Relaxed structures from a DFT study of the aqueous equilibrium [ScF(H2O)5]²⁺ ⇌ [ScF(OH)(H2O)4]⁺ + H⁺

They can include metastable forms and fragments. Learned potentials proposed many of the starting structures.

A dissolved species (1 F, 12 H, 6 O and 1 Sc atoms, charge +2, singlet), relaxed in B3LYP-D4 in a continuum of water:
20
pbc="F F F"
Sc 0.342 0.324 0
F 1.984 1.272 0.061
O 0.369 0.868 -2.187
O -0.244 1.098 2.014
O 1.266 -1.006 1.579
O -1.477 -0.935 0.084
O -1.123 1.958 -0.338
O 1.084 -1.479 -1.076
H 0.792 -1.664 -1.983
H -1.433 -1.904 0.092
H -1.098 1.492 2.256
H -1.296 2.245 -1.249
H 1.211 0.738 -2.656
H 2.188 -1.277 1.437
H 1.142 -2.337 -0.625
H -2.254 -0.687 0.612
H 0.788 -1.814 1.828
H -1.956 2.063 0.15
H -0.316 0.497 -2.767
H 0.033 0.551 2.767

A dissolved species (1 F, 14 H, 7 O and 1 Sc atoms, charge +2, singlet), relaxed in B3LYP-D4 in a continuum of water:
23
pbc="F F F"
Sc 0.128 0.424 0.045
F 0.452 2.198 0.716
O 0.662 0.064 2.281
O -1.802 0.187 1.141
O 2.431 0.384 0.237
O 1.02 0.612 -1.993
O -1.275 -0.869 -1.392
O 0.702 -1.763 0.206
O -1.293 1.769 -1.134
H 0.386 0.786 2.868
H 0.377 -0.755 2.716
H -2.643 0.152 0.658
H -1.88 -0.442 1.876
H 2.65 0.258 1.175
H 2.931 -0.298 -0.239
H 1.72 0.012 -2.296
H 0.414 0.723 -2.743
H -0.809 -1.398 -2.058
H -1.882 -1.485 -0.953
H 0.013 -2.446 0.213
H 1.368 -2.043 0.855
H -2.09 1.356 -1.503
H -1.581 2.574 -0.675

A dissolved species (1 F, 10 H, 5 O and 1 Sc atoms, charge +2, singlet), relaxed in B3LYP-D4 in a continuum of water:
17
pbc="F F F"
Sc 0.246 0.437 0.185
F 1.054 1.989 0.896
O -0.468 1.493 -1.537
O 1.976 -0.215 -0.943
O 0.884 -0.759 1.844
O -0.682 -1.369 -0.639
O -1.669 0.723 1.152
H -1.081 1.133 -2.2
H -0.46 2.459 -1.639
H 2.475 -1.01 -0.689
H 1.994 -0.172 -1.914
H 1.33 -0.429 2.641
H 0.665 -1.694 1.992
H -1.582 -1.686 -0.46
H -0.26 -2.009 -1.233
H -2.471 0.946 0.649
H -1.95 0.163 1.895

A dissolved species (1 F, 12 H, 6 O and 1 Sc atoms, charge +2, singlet), relaxed in B3LYP-D4 in a continuum of water:
20
pbc="F F F"
Sc 0.458 -0.135 -0.014
F 2.265 -0.672 0.193
O -0.236 -1.982 1.039
O -0.212 -1.575 -1.572
O 0.44 0.369 2.182
O 0.737 2.06 0.203
O 1.115 0.631 -2.031
O -1.662 0.507 -0.075
H -0.506 -2.808 0.608
H -0.702 -1.944 1.889
H -0.054 -1.361 -2.505
H -1.072 -2.025 -1.532
H 0.881 -0.247 2.789
H -0.42 0.57 2.588
H 0.487 2.672 -0.508
H 0.5 2.49 1.041
H 1.892 1.215 -2.042
H 0.452 1.068 -2.592
H -1.972 1.301 0.389
H -2.391 -0.133 -0.049

A dissolved species with 12 outer waters (1 F, 34 H, 17 O and 1 Sc atoms, charge +2, singlet), relaxed in B3LYP-D4 in a continuum of water:
53
pbc="F F F"
Sc 0.362 1.534 0.096
F 0.728 3.386 -0.196
O -0.451 1.388 -1.881
O 2.42 1.08 -0.312
O 0.774 1.318 2.192
O 0.079 -0.719 0.092
O -1.651 1.814 0.763
H -0.847 0.54 -2.18
H 0.009 1.832 -2.653
H 2.861 0.26 0.04
H 2.716 1.157 -1.259
H -0.027 1.133 2.747
H 1.49 0.69 2.51
H -0.376 -1.047 -0.728
H 0.9 -1.233 0.168
H -2.455 1.658 0.185
H -1.869 1.528 1.685
O -3.794 1.334 -0.715
H -3.618 1.531 -1.648
H -3.82 0.349 -0.659
O 1.682 -1.315 -3.1
H 1.638 -1.76 -3.962
H 0.778 -1 -2.934
O -1.656 0.781 3.235
H -1.86 -0.143 2.968
H -2.116 0.963 4.089
O 2.348 -2.957 -0.967
H 2.059 -2.431 -1.749
H 1.549 -3.395 -0.637
O 3.041 1.061 -2.929
H 2.68 0.157 -3.099
H 3.963 1.052 -3.231
O -3.568 -1.374 -0.395
H -3.1 -1.539 0.461
H -4.289 -2.02 -0.446
O 2.646 -0.357 3.029
H 2.259 -1.091 3.53
H 3.007 -0.762 2.203
O -1.441 -1.18 -2.071
H -1.379 -1.898 -2.719
H -2.291 -1.321 -1.58
O 0.944 2.607 -3.763
H 1.791 2.124 -3.608
H 0.704 2.423 -4.684
O -2.883 1.4 5.609
H -2.5 0.945 6.377
H -3.827 1.178 5.642
O -1.951 -1.576 1.824
H -1.145 -1.354 1.304
H -1.79 -2.459 2.191
O 3.578 -1.162 0.606
H 3.164 -1.89 0.069
H 4.536 -1.242 0.486

A dissolved species with 12 outer waters (1 F, 36 H, 18 O and 1 Sc atoms, charge +2, singlet), relaxed in B3LYP-D4 in a continuum of water:
56
pbc="F F F"
Sc 0.937 -0.538 -0.967
F 2.599 -1.479 -1.179
O -0.266 -2.209 -0.055
O 0.114 -1.825 -2.66
O 1.375 -0.44 1.185
O 1.829 1.444 -0.596
O 1.266 0.474 -3.041
O -0.957 0.509 -0.949
H -0.984 -2.569 -0.635
H -0.736 -1.965 0.784
H 0.114 -1.283 -3.465
H -0.795 -2.199 -2.563
H 1.704 -1.248 1.663
H 0.729 0.006 1.786
H 1.632 2.177 -1.221
H 1.937 1.856 0.297
H 2.16 0.353 -3.399
H 1.105 1.447 -3.054
H -1.097 1.49 -0.942
H -1.827 0.083 -0.745
O -1.263 3.188 -0.846
H -2.147 3.555 -0.997
H -1.052 3.342 0.111
O -0.483 0.76 2.805
H -0.622 1.684 2.481
H -0.225 0.841 3.736
O -3.408 -5.275 -1.957
H -4.35 -5.267 -2.19
H -3.372 -5.758 -1.116
O -0.527 3.289 1.757
H -0.799 4.027 2.323
H 0.466 3.284 1.768
O -2.243 -2.796 -1.817
H -2.84 -2.156 -1.372
H -2.699 -3.671 -1.845
O -3.251 -0.766 -0.256
H -2.941 -1.009 0.649
H -4.079 -0.275 -0.144
O 0.86 3.119 -2.526
H 0.044 3.33 -2.011
H 1.201 3.951 -2.884
O 3.822 4.91 1.019
H 3.35 5.745 0.871
H 4.275 4.735 0.178
O 2.383 -2.606 2.432
H 1.981 -2.775 3.297
H 2.066 -3.341 1.85
O -1.859 -1.425 1.992
H -1.447 -0.617 2.386
H -2.115 -1.994 2.733
O 2.137 2.88 1.682
H 2.485 2.455 2.481
H 2.763 3.618 1.467
O 1.412 -4.338 0.553
H 0.764 -3.647 0.28
H 0.874 -5.081 0.863

A dissolved species with 12 outer waters (1 F, 38 H, 19 O and 1 Sc atoms, charge +2, singlet), relaxed in B3LYP-D4 in a continuum of water:
59
pbc="F F F"
Sc 1.482 1.103 -0.551
F 1.367 3.032 -0.541
O 2.582 1.231 1.447
O -0.006 0.594 1.053
O 3.703 1.336 -0.933
O 1.834 0.738 -2.709
O -0.598 -1.687 -1.273
O 1.873 -1.086 -0.471
O -0.498 1.064 -1.557
H 2.086 1.768 2.101
H 2.654 0.328 1.843
H -0.993 0.593 0.942
H 0.154 -0.189 1.631
H 4.15 1.422 -0.075
H 4.103 0.55 -1.377
H 2.62 0.206 -2.935
H 1.107 0.403 -3.304
H -0.7 -2.204 -2.101
H -1.059 -2.18 -0.555
H 1.007 -1.499 -0.747
H 2.088 -1.399 0.441
H -0.809 0.13 -1.502
H -1.206 1.649 -1.187
O 4.022 -0.993 -2.265
H 4.728 -1.639 -2.415
H 3.384 -1.399 -1.642
O -4.184 -1.567 0.562
H -4.549 -1.694 -0.329
H -4.931 -1.709 1.165
O 0.532 2.61 2.883
H 0.146 1.871 2.362
H 0.293 2.433 3.805
O 0.041 -0.214 -4.466
H -0.782 0.298 -4.444
H -0.232 -1.137 -4.259
O -2.676 0.684 1.182
H -2.81 1.457 0.589
H -3.252 -0.045 0.862
O 2.476 -1.415 2.159
H 1.584 -1.572 2.553
H 3.095 -2.013 2.603
O -2.324 2.797 -0.482
H -2.899 3.336 -1.046
H -1.754 3.43 0.032
O -0.532 4.323 0.868
H -0.339 3.899 1.729
H 0.203 3.993 0.305
O -0.69 -2.833 -3.79
H -0.037 -3.519 -4.002
H -1.527 -3.156 -4.162
O -0.155 -1.567 2.774
H -0.772 -0.992 3.288
H -0.732 -2.089 2.169
O -1.777 -2.849 0.92
H -2.694 -2.488 0.862
H -1.874 -3.813 0.959
O -2.016 0.195 3.835
H -2.299 0.501 2.943
H -1.61 0.972 4.25

A dissolved species with 12 outer waters (1 F, 38 H, 19 O and 1 Sc atoms, charge +2, singlet), relaxed in B3LYP-D4 in a continuum of water:
59
pbc="F F F"
Sc 1.125 -1.155 -0.071
F 2.865 -1.97 -0.325
O 0.281 -2.861 1.098
O 0.143 -2.647 -1.471
O 1.289 -0.662 2.072
O -0.059 2.403 -0.236
O 1.267 -0.293 -2.193
O -0.811 -0.12 -0.021
H -0.249 -3.459 0.55
H -0.217 -2.689 1.938
H 0.672 -2.797 -2.292
H -0.742 -2.325 -1.763
H 1.372 0.288 2.349
H 0.641 -1.067 2.696
H -0.32 2.839 -1.075
H -0.515 2.827 0.522
H 1.747 0.554 -2.342
H 0.431 -0.177 -2.707
H -0.65 0.855 -0.184
H -1.446 -0.448 -0.709
O 2.152 0.831 0.133
H 2.961 0.897 -0.423
H 1.54 1.573 -0.078
O -2.208 0.255 2.364
H -1.795 0.051 1.495
H -3.18 0.151 2.233
O 1.924 -2.654 -3.555
H 1.925 -1.709 -3.292
H 1.595 -2.663 -4.467
O -2.177 -1.278 -2.018
H -1.922 -0.663 -2.749
H -3.121 -1.471 -2.116
O 4.478 0.12 -1.142
H 4.061 -0.749 -0.966
H 4.517 0.185 -2.108
O -0.778 -1.88 3.339
H -1.425 -1.158 3.159
H -0.881 -2.161 4.279
O -0.32 2.961 -2.918
H 0.655 2.836 -2.999
H -0.531 3.766 -3.415
O 2.324 2.178 -2.853
H 2.866 2.623 -2.182
H 2.868 2.18 -3.656
O -0.945 0.413 -3.695
H -0.862 0.309 -4.654
H -0.843 1.379 -3.511
O -1.147 2.782 2.271
H -1.654 1.938 2.379
H -1.626 3.455 2.778
O -0.98 -2.725 5.945
H -0.778 -2.029 6.591
H -1.866 -3.036 6.192
O 1.346 1.87 3.039
H 0.481 2.278 2.795
H 2.013 2.415 2.593
O -4.943 -0.027 2.107
H -5.341 0.575 1.457
H -5.208 -0.912 1.81

A dissolved species (1 F, 9 H, 5 O and 1 Sc atoms, charge +1, singlet), relaxed in B3LYP-D4 in a continuum of water:
16
pbc="F F F"
Sc 0.343 -0.607 -0.072
F 2.147 -1.256 -0.192
O -0.719 -2.22 -0.223
O 1.172 1.491 -0.029
O -1.554 0.544 0.278
O 0.197 -0.192 -2.233
O 0.51 -0.622 2.137
H -1.675 -2.358 -0.261
H 0.645 2.262 0.238
H 2.056 1.63 0.349
H -2.374 0.217 -0.127
H -1.603 1.513 0.24
H -0.553 -0.532 -2.747
H 0.392 0.693 -2.58
H -0.262 -0.362 2.667
H 1.277 -0.2 2.556

A dissolved species (1 F, 11 H, 6 O and 1 Sc atoms, charge +1, singlet), relaxed in B3LYP-D4 in a continuum of water:
19
pbc="F F F"
Sc -0.477 -0.355 0.211
F -1.13 -2.18 0.497
O -2.085 0.492 0.944
O 0.809 1.333 1.175
O -1.272 -1.014 -1.805
O 0.587 -1.12 2.079
O -0.396 1.426 -1.308
O 1.494 -0.845 -0.782
H -2.177 1.451 1.033
H 0.664 2.229 0.835
H 0.781 1.418 2.142
H -1.278 -1.967 -1.986
H -0.995 -0.57 -2.621
H 1.504 -0.907 2.313
H 0.504 -2.085 2.141
H 0.482 1.719 -1.599
H -0.861 2.233 -1.036
H 1.544 -0.86 -1.752
H 2.302 -0.398 -0.482

A dissolved species (1 F, 9 H, 5 O and 1 Sc atoms, charge +1, singlet), relaxed in B3LYP-D4 in a continuum of water:
16
pbc="F F F"
Sc 0.352 0.104 -0.637
F 0.128 1.071 -2.285
O 2.071 -0.743 -0.957
O -0.798 -1.658 -1.282
O -1.642 0.96 -0.06
O 0.132 -0.809 1.413
O 1.227 1.793 0.469
H 2.56 -1.333 -0.368
H -0.417 -2.548 -1.208
H -1.741 -1.742 -1.067
H -2.075 0.891 0.805
H -2.128 1.628 -0.568
H -0.586 -1.438 1.589
H 0.185 -0.237 2.195
H 0.669 2.373 1.012
H 2.064 1.688 0.95

A dissolved species (1 F, 11 H, 6 O and 1 Sc atoms, charge +1, singlet), relaxed in B3LYP-D4 in a continuum of water:
19
pbc="F F F"
Sc 0.399 -0.385 -0.142
F 1.956 -0.605 -1.257
O -1.384 0.482 0.908
O -1.131 -1.001 -1.703
O 0.075 -2.295 0.342
O 1.336 1.586 0.654
O 1.408 -0.757 1.872
O 0.035 1.443 -1.629
H 1.083 2.312 0.061
H 0.308 1.305 -2.55
H -1.756 -1.717 -1.505
H -2.124 -0.104 1.136
H -0.195 -2.935 -0.331
H 1.204 1.915 1.557
H 1.404 -0.162 2.638
H -1.619 -0.353 -2.234
H 1.112 -1.626 2.19
H -0.853 1.83 -1.677
H -1.259 1.067 1.673

A dissolved species (1 F, 9 H, 5 O and 1 Sc atoms, charge +1, singlet), relaxed in B3LYP-D4 in a continuum of water:
16
pbc="F F F"
Sc 0.371 0.135 -0.621
F 0.159 1.121 -2.259
O 2.081 -0.726 -0.946
O -0.789 -1.618 -1.263
O -1.624 1.005 -0.035
O 0.161 -0.766 1.436
O 1.24 1.829 0.486
H 2.555 -1.344 -0.373
H -0.404 -2.509 -1.229
H -1.728 -1.714 -1.035
H -2.172 0.657 0.686
H -2.234 1.387 -0.685
H -0.547 -1.405 1.617
H 0.209 -0.191 2.217
H 0.669 2.423 1
H 2.054 1.716 1.003

A dissolved species with 12 outer waters (1 F, 33 H, 17 O and 1 Sc atoms, charge +1, singlet), relaxed in B3LYP-D4 in a continuum of water:
52
pbc="F F F"
Sc 0.696 -0.468 -1.055
F 0.781 0.344 -2.839
O 2.556 -1.166 -1.135
O -0.174 -2.401 -1.647
O -1.419 0.163 -1.013
O 0.292 -1.287 0.994
O 1.226 1.342 -0.048
H 2.878 -1.793 -0.47
H 0.446 -3.174 -1.519
H -0.957 -2.612 -1.091
H -2.066 -0.015 -0.297
H -1.706 1.01 -1.438
H -0.518 -1.855 0.988
H 0.191 -0.658 1.759
H 0.63 1.903 0.511
H 2.022 1.882 -0.318
O 2.36 -3.153 1.157
H 2.45 -3.602 2.01
H 1.627 -2.505 1.266
O 4.385 0.467 -2.128
H 3.744 -0.204 -1.743
H 5.265 0.179 -1.843
O -3.333 -0.285 0.947
H -3.185 -0.286 1.934
H -4.29 -0.351 0.81
O -0.115 0.411 3.034
H 0.561 0.479 3.725
H -0.179 1.308 2.616
O -2.921 2.618 0.639
H -2.724 2.698 -0.32
H -3.146 1.673 0.76
O -0.417 2.683 1.606
H -0.194 3.57 1.925
H -1.36 2.724 1.279
O -1.985 -2.682 0.454
H -2.628 -1.956 0.62
H -2.339 -3.47 0.891
O 3.387 2.655 -0.886
H 3.976 2.919 -0.163
H 3.849 1.898 -1.337
O -2.721 -0.249 3.561
H -1.757 -0.046 3.483
H -2.764 -1.128 3.967
O 1.536 -4.403 -1.139
H 1.09 -5.243 -0.953
H 1.862 -4.08 -0.263
O 0.335 2.967 -3.022
H 0.572 2.009 -3.03
H 0.412 3.26 -3.942
O -2.154 2.562 -2.053
H -1.286 2.821 -2.463
H -2.794 2.529 -2.78

A dissolved species with 12 outer waters (1 F, 35 H, 18 O and 1 Sc atoms, charge +1, singlet), relaxed in B3LYP-D4 in a continuum of water:
55
pbc="F F F"
Sc -0.94 -0.559 0.021
F -1.7 -2.36 0.458
O -2.68 0.235 0.629
O 0.021 1.269 1.136
O -1.599 -1.42 -1.952
O 0.209 -1.282 1.77
O -0.903 1.175 -1.512
O 1.085 -0.916 -0.949
H -2.82 1.177 0.437
H -0.125 2.184 0.807
H -0.18 1.312 2.104
H -1.467 -2.39 -2.034
H -1.371 -1.003 -2.813
H 0.889 -0.828 2.32
H 0.381 -2.254 1.838
H -0.04 1.65 -1.575
H -1.566 1.862 -1.258
H 1.231 -0.754 -1.913
H 1.792 -0.399 -0.491
O -2.837 -0.04 3.265
H -2.836 0.067 2.264
H -3.672 0.346 3.567
O 0.817 -3.943 1.804
H 1.583 -4.132 2.367
H 1.163 -3.959 0.88
O 1.51 -3.66 -0.838
H 1.459 -2.677 -0.89
H 2.369 -3.906 -1.213
O 2.595 0.933 0.32
H 1.78 1.096 0.854
H 3.338 0.895 0.94
O 1.695 -0.541 -3.599
H 2.38 0.137 -3.72
H 2.064 -1.346 -3.997
O -0.954 0.174 -4.122
H 0 -0.057 -4.125
H -1.027 0.772 -3.349
O 1.833 -0.038 3.595
H 1.057 0.522 3.824
H 2.48 0.576 3.214
O -1.2 -4.138 -1.448
H -1.457 -3.663 -0.624
H -0.221 -4.149 -1.391
O -2.62 3.031 -0.46
H -3.148 3.607 -1.032
H -1.841 3.564 -0.182
O -0.578 1.305 3.802
H -0.77 2.174 4.184
H -1.454 0.837 3.715
O 1.479 2.564 -1.605
H 1.948 2.771 -2.426
H 2.106 2.06 -1.04
O -0.111 3.893 0.196
H 0.541 3.665 -0.506
H 0.309 4.564 0.753

A dissolved species with 12 outer waters (1 F, 37 H, 19 O and 1 Sc atoms, charge +1, singlet), relaxed in B3LYP-D4 in a continuum of water:
58
pbc="F F F"
Sc 0.852 -0.852 0.86
F 1.39 -2.735 0.796
O 1.39 -0.502 2.775
O 0.111 1.218 0.637
O 2.776 -0.058 0.229
O -1.2 -1.346 1.499
O 2.664 -0.163 -2.468
O 0.369 -0.968 -1.272
O 0.582 2.026 3.168
H 2.275 -0.731 3.092
H 0.141 1.696 1.506
H -0.774 1.381 0.208
H 2.874 0.043 -0.751
H 2.973 0.819 0.652
H -1.877 -0.615 1.464
H -1.161 -1.561 2.471
H 3.104 -1.003 -2.771
H 2.857 0.517 -3.13
H 1.052 -0.614 -1.89
H -0.536 -0.817 -1.658
H -0.304 1.929 3.582
H 0.945 1.099 3.178
O -2.829 -1.094 -4.709
H -3.326 -0.346 -5.076
H -2.05 -1.172 -5.283
O 3.682 -2.578 -3.073
H 3.155 -3.144 -2.453
H 4.603 -2.681 -2.79
O -3.066 0.605 1.635
H -3.984 0.299 1.585
H -2.908 1.138 0.819
O -2.659 -2.829 -0.404
H -2.154 -2.449 0.347
H -3.556 -2.959 -0.062
O -1.131 3.687 -2.16
H -0.202 3.49 -1.883
H -1.312 4.579 -1.827
O -2.188 1.645 -0.681
H -2.233 0.859 -1.279
H -1.924 2.419 -1.237
O 1.341 2.815 -1.328
H 1.934 3.46 -0.914
H 1.043 2.235 -0.593
O 2.085 -4.053 -1.425
H 1.84 -3.586 -0.592
H 2.457 -4.902 -1.142
O -0.778 -1.36 4.17
H -1.247 -0.51 4.31
H 0.109 -1.076 3.828
O -1.948 1.237 4.073
H -2.446 1.108 3.231
H -2.562 1.674 4.682
O -2.16 -0.701 -2.066
H -2.485 -1.481 -1.554
H -2.401 -0.848 -3.011
O 3.165 2.267 1.587
H 2.33 2.435 2.06
H 3.299 3.054 1.036
